Computed properties of Ca2MnN3 (P-1)

The starting structure is a guess, made by putting other elements into another crystal's structure, and relaxing or resizing it with learned potentials.

The geometry is from PBEsol (420 eV cutoff) under symmetry constraints. Single-point runs followed with the hybrid HSE06. Values from the machine-learned potential PET-OMat-S and r2SCAN follow a separate relaxation.

Computing times, on virtual CPUs of a shared Intel Xeon server
Method | k-points | One run
PBEsol | 7×6×5 | 3 min on 2 CPUs
r2SCAN | 7×6×5 | 2 min on 2 CPUs
HSE06 | 7×6×5 | 3.3 min on 12 CPUs
PET-OMat-S | n/a | under 1 s on 1 CPU
PBEsol+DMFT (w2dynamics) | 8×6×6 | not given
One run is the wall time to compute the 12-atom cell from scratch, at fixed geometry with those k-points, plus any analysis of its bands, orbitals and charges, which differs between methods. DMFT's k-points and times are for primitive cells, which can have fewer atoms, and one run covers its bands and all the iterations of its loop.

The formation energy's elemental references include antiferromagnetic fcc Mn. The density of states is a broadened average over interpolated bands, and can be 20% or more from the value at the Fermi level itself. The spins were started parallel, and another order may lie lower.

Property | Method and value
Formation energy (eV/atom) | PBEsol gives −0.950, PET-OMat-S gives −0.920
Spin moment per atom (μB) | PBEsol gives 0.01, r2SCAN gives 0.17, HSE06 gives 0.17
Volume per atom (Å³) | PBEsol gives 12.93, PET-OMat-S gives 13.53
Bulk modulus (GPa) | PET-OMat-S gives 99
Density of states within 0.4 eV of E_F (states/eV per atom) | PBEsol gives 0.48, r2SCAN gives 0.22

It has no band gap in PBEsol, and the states at the Fermi level are mainly Mn d and N p. Dynamical mean-field theory (PBEsol+DMFT in w2dynamics; U = 6.8 eV and J = 0.76 eV on Mn d; a static U of 6 eV on N p) describes the paramagnet at 600 K. Such results depend on U and J, and some true Mott insulators stay metals. The paramagnet is a metal whose quasiparticles are damped, so its mass enhancement is rough. It has a mass enhancement of 1.6 and no large unscreened d moment.

At 0 K, r2SCAN finds no imaginary vibration at the zone centre.

{"space_group": "P-1 (No. 2)", "abc_angstrom": [5.294, 5.635, 6.234], "angles": [73.51, 69.23, 64.65], "sites": [["N", "2i", 0.1309, 0.3747, 0.743], ["N", "2i", 0.7011, 0.0839, 0.5145], ["N", "2i", 0.6176, 0.1705, 0.0762], ["Ca", "2i", 0.0863, 0.1895, 0.1582], ["Ca", "2i", 0.3458, 0.5561, 0.2958], ["Mn", "2i", 0.3563, 0.0616, 0.6814]]}